Relaxed structures from a DFT study of hexafluoroacetylacetone (enol) adsorbed on α-cristobalite SiO2(101) with 2.4 OSiMe3 and 2.4 OH per nm²

They can include metastable forms and reference structures, such as a clean host or a free molecule. Learned potentials proposed many of the starting structures, and made any amorphous part.

A slab (C17F6H50O66Si36), relaxed in r2SCAN+rVV10 with the first 40 atoms held:
175
Lattice="12.8567 0 0 -2.0524 12.6918 0 0 0 33" pbc="T T F"
H 7.08 2.814 5
H 3.353 5.987 5
H -0.375 9.16 5
H 8.755 12.333 5
H 1.73 0.184 5.474
H 10.859 3.357 5.474
H 7.132 6.53 5.474
H 3.405 9.703 5.474
O 5.86 1.102 6.332
O 2.133 4.275 6.332
O 11.262 7.448 6.332
O 7.535 10.621 6.332
Si 6.589 2.542 6.355
Si 2.862 5.715 6.355
Si -0.866 8.888 6.355
Si 8.264 12.061 6.355
Si 2.254 0.294 6.843
O 9.267 0.518 6.773
Si 11.383 3.467 6.843
O 5.539 3.691 6.773
Si 7.656 6.64 6.843
O 1.812 6.864 6.773
Si 3.929 9.813 6.843
O 10.941 10.037 6.773
O 0 2.816 6.898
O 9.129 5.989 6.898
O 5.402 9.162 6.898
O 1.675 12.335 6.898
Si 5.232 0.017 7.345
O 2.383 1.84 7.29
Si 1.505 3.19 7.345
O 11.512 5.013 7.29
Si 10.634 6.363 7.345
O 7.785 8.186 7.29
Si 6.907 9.536 7.345
O 4.058 11.358 7.29
O 7.806 2.577 7.414
O 4.078 5.75 7.414
O 0.351 8.923 7.414
O 9.48 12.096 7.414
Si 9.105 1.725 7.83
Si 1.648 8.069 7.836
O 10.411 2.672 7.866
Si 5.375 4.889 7.85
O 6.68 5.844 7.866
O 2.957 9.015 7.866
Si 10.778 11.235 7.855
O -0.774 12.19 7.865
O 5.305 0.628 8.836
O 1.525 3.809 8.845
O 10.689 7 8.828
O 6.911 10.143 8.856
O 8.881 1.127 9.304
O 5.178 4.285 9.335
O 1.413 7.482 9.314
O 10.589 10.646 9.348
O 9.548 5.096 10.191
O 2.103 11.422 10.232
Si 4.823 0.201 10.314
O 0.473 1.892 10.274
Si 1.103 3.379 10.345
Si 10.227 6.562 10.309
O 5.837 8.253 10.304
Si 6.49 9.728 10.364
O 11.085 0.583 10.667
Si 9.597 1.192 10.742
O 3.607 6.918 10.663
O 3.722 1.263 10.816
O 7.348 3.75 10.766
Si 5.842 4.325 10.81
Si 2.114 7.518 10.763
O -0.115 10.107 10.804
Si -1.623 10.681 10.835
O 9.128 7.604 10.862
O -0.012 4.382 10.952
O 5.396 10.755 10.984
O 6.067 0.242 11.345
Si 12.547 0.899 11.287
O 9.689 2.705 11.309
O 2.378 3.441 11.333
Si 8.854 4.089 11.253
O 11.485 6.576 11.316
Si 5.067 7.22 11.286
Si 1.392 10.425 11.3
O 5.907 5.844 11.37
O 2.206 9.026 11.354
O 7.763 9.778 11.354
O -1.56 12.196 11.407
O 8.702 0.294 11.727
O 1.24 6.597 11.743
Si 3.608 2.519 11.832
O 4.96 3.409 11.805
O 10.339 9.767 11.819
Si -0.114 5.72 11.863
Si 8.996 8.866 11.871
Si 5.3 12.109 11.865
O 12.459 1.525 12.78
O 8.923 4.703 12.751
O 4.977 7.778 12.804
O 1.468 11.051 12.794
H 12.144 2.429 12.882
H 8.526 5.562 12.924
H 1.152 11.948 12.941
H 4.464 8.573 12.977
O 3.35 1.927 13.294
O 8.736 8.312 13.347
O -0.294 5.353 13.417
H 0.264 8.476 13.522
O 5.182 11.83 13.456
H 8.331 2.189 13.59
H 8.086 11.949 13.757
H 11.422 8.192 13.912
H 6.64 2.006 14.051
H 2.447 6.289 14.237
H 6.37 9.794 14.235
C -0.415 8.093 14.287
C 7.667 1.822 14.374
Si 7.983 0.02 14.65
H 1.057 3.426 14.645
H 7.008 6.006 14.575
Si 0.027 6.342 14.738
C 7.741 12.311 14.729
Si 3.114 2.08 14.927
Si 8.14 8.184 14.893
H 10.377 0.51 14.969
H 0.671 1.755 15.05
H 4.137 4.32 15.028
H 8.672 5.734 15.13
C 1.842 6.26 15.147
H 5.699 8.415 15.096
C 6.536 9.112 15.069
C 7.801 6.382 15.23
H -0.309 8.748 15.157
H 0.639 12.363 15.244
H 7.868 2.429 15.258
C 1.356 2.577 15.263
H 2.366 12.69 15.341
H 5.338 3.096 15.421
H 7.967 11.551 15.476
C 3.434 0.381 15.621
C 4.293 3.377 15.559
H 4.067 10.681 15.558
H 2.103 5.359 15.703
H 2.127 7.12 15.756
H 9.772 9.84 15.752
H 10.785 5.731 15.903
H 6.52 9.692 15.992
O 3.449 10.054 15.978
O 5.091 12.121 15.959
C 11.85 5.68 16.134
H 10.297 8.202 16.132
C 9.424 8.851 16.064
H 1.235 2.863 16.311
H 12.099 4.635 16.332
H 7.433 6.282 16.256
H 4.136 3.574 16.623
H 3.361 0.361 16.711
H 5.508 1.229 17.021
H -0.832 6.247 17.052
H 8.999 8.948 17.066
H 7.143 1.872 17.265
C 3.392 10.378 17.277
C 4.924 12.396 17.336
F 1.26 9.384 17.408
F 9.204 0.532 17.53
C 6.431 1.111 17.581
F 6.882 11.101 17.849
C 4.008 11.366 17.935
F 2.959 8.165 17.96
C 2.472 9.421 17.995
C 6.303 12.298 18.023
H 6.219 1.251 18.64
H 3.813 11.462 18.993
F 2.288 9.744 19.281
F 6.199 12.511 19.344

A slab (C12H48O64Si36), relaxed in r2SCAN+rVV10 with the first 40 atoms held:
160
Lattice="12.8567 0 0 -2.0524 12.6918 0 0 0 29" pbc="T T F"
H 7.08 2.814 5
H 3.353 5.987 5
H -0.375 9.16 5
H 8.755 12.333 5
H 1.73 0.184 5.474
H 10.859 3.357 5.474
H 7.132 6.53 5.474
H 3.405 9.703 5.474
O 5.86 1.102 6.332
O 2.133 4.275 6.332
O 11.262 7.448 6.332
O 7.535 10.621 6.332
Si 6.589 2.542 6.355
Si 2.862 5.715 6.355
Si -0.866 8.888 6.355
Si 8.264 12.061 6.355
Si 2.254 0.294 6.843
O 9.267 0.518 6.773
Si 11.383 3.467 6.843
O 5.539 3.691 6.773
Si 7.656 6.64 6.843
O 1.812 6.864 6.773
Si 3.929 9.813 6.843
O 10.941 10.037 6.773
O 0 2.816 6.898
O 9.129 5.989 6.898
O 5.402 9.162 6.898
O 1.675 12.335 6.898
Si 5.232 0.017 7.345
O 2.383 1.84 7.29
Si 1.505 3.19 7.345
O 11.512 5.013 7.29
Si 10.634 6.363 7.345
O 7.785 8.186 7.29
Si 6.907 9.536 7.345
O 4.058 11.358 7.29
O 7.806 2.577 7.414
O 4.078 5.75 7.414
O 0.351 8.923 7.414
O 9.48 12.096 7.414
Si 9.103 1.722 7.841
Si 5.376 4.891 7.85
Si 1.648 8.069 7.84
Si 10.778 11.237 7.849
O 10.411 2.669 7.866
O 6.681 5.844 7.866
O 2.957 9.015 7.865
O -0.773 12.19 7.865
O 5.281 0.639 8.835
O 1.531 3.803 8.846
O 10.678 6.987 8.834
O 6.942 10.147 8.846
O 8.876 1.146 9.328
O 5.18 4.297 9.338
O 1.419 7.494 9.326
O 10.582 10.644 9.338
O 2.17 11.393 10.242
Si 4.863 0.183 10.324
O 0.502 1.874 10.289
Si 1.13 3.361 10.348
O 9.63 5.046 10.25
Si 10.266 6.531 10.324
O 5.91 8.216 10.282
Si 6.535 9.704 10.345
O 11.091 0.609 10.648
O 3.638 6.957 10.635
O 7.368 3.785 10.745
O -0.087 10.128 10.747
Si 9.589 1.177 10.775
Si 5.851 4.326 10.81
Si 2.138 7.525 10.769
Si -1.604 10.673 10.81
O 3.744 1.191 10.904
O 9.145 7.536 10.906
O 5.427 10.714 10.945
O 0.026 4.37 10.962
O 6.146 0.238 11.301
Si 12.55 0.887 11.287
O 2.419 3.418 11.316
Si 8.858 4.08 11.301
O 11.554 6.594 11.291
Si 5.095 7.233 11.28
O 7.818 9.761 11.322
Si 1.404 10.427 11.296
O 9.649 2.673 11.395
O 5.882 5.83 11.409
O 2.199 9.022 11.391
O -1.569 12.177 11.408
O 8.748 0.227 11.761
O 4.996 3.367 11.783
O 1.3 6.575 11.759
O 10.395 9.715 11.782
Si 3.635 2.497 11.853
Si -0.066 5.718 11.855
Si 9.037 8.842 11.855
Si 5.335 12.052 11.853
O 12.456 1.494 12.787
O 8.865 4.722 12.792
O 4.992 7.843 12.778
O 1.415 11.072 12.787
H 12.065 2.365 12.904
H 8.519 5.614 12.905
H 4.599 8.714 12.892
H 1.06 11.96 12.899
O 3.363 1.988 13.355
O -0.283 5.345 13.401
O 8.772 8.333 13.359
O 5.125 11.648 13.392
H 0.008 8.405 13.591
H 7.442 1.992 13.652
H 5.718 1.675 13.843
H 11.151 8.081 13.847
H 3.723 4.987 14.118
H 9.014 11.355 14.057
C 6.685 1.597 14.337
C -0.722 8.016 14.308
H 0.84 3.557 14.385
H 6.201 9.831 14.403
H 10.476 10.503 14.55
H 5.142 4.069 14.611
Si -0.251 6.28 14.785
H 2.173 6.772 14.766
Si 8.52 9.05 14.848
C 9.428 10.677 14.808
Si 5.08 12.543 14.8
H 9.547 0.368 14.928
Si 3.125 2.688 14.853
C 4.099 4.277 14.858
H 0.815 1.91 15.014
H 6.246 8.175 15.005
C 1.299 2.885 15.109
C 6.689 9.167 15.116
H 6.681 2.25 15.212
H -0.7 8.684 15.172
H 2.892 11.565 15.393
H 10.45 5.327 15.516
C 1.46 6.397 15.505
C 6.748 12.654 15.614
H 4.074 4.773 15.831
H 9.398 11.194 15.768
C 11.45 5.403 15.947
H 1.836 5.454 15.894
C 3.871 11.625 15.872
H 4.234 10.602 16.005
H 7.116 11.705 15.997
H 3.255 0.545 16.079
H 1.094 3.267 16.112
H 11.818 4.386 16.105
H 8.742 6.951 16.138
H 6.469 9.522 16.126
H 4.789 1.407 16.215
C 3.71 1.533 16.185
H 10.255 7.859 16.201
C 9.173 7.954 16.198
H 1.439 7.115 16.33
H 8.724 0.655 16.458
H 11.37 5.888 16.92
H 3.746 12.068 16.861
H 3.393 1.933 17.153
H 8.871 8.377 17.161

The free adsorbate (C5F6H2O2), relaxed in r2SCAN+rVV10:
15
C5F6H2O2
O 0.905 -0.452 -1.823
C 0.969 -0.624 -0.604
C 0.051 -0.068 0.337
C -0.962 0.7 -0.156
O -1.142 0.96 -1.423
C -2.014 1.343 0.729
F -1.785 1.09 2.021
F -3.229 0.874 0.419
F -2.025 2.669 0.556
C 2.112 -1.488 -0.034
F 1.609 -2.481 0.722
F 2.856 -2.019 -0.992
F 2.9 -0.737 0.756
H 0.147 -0.248 1.395
H -0.393 0.48 -1.903
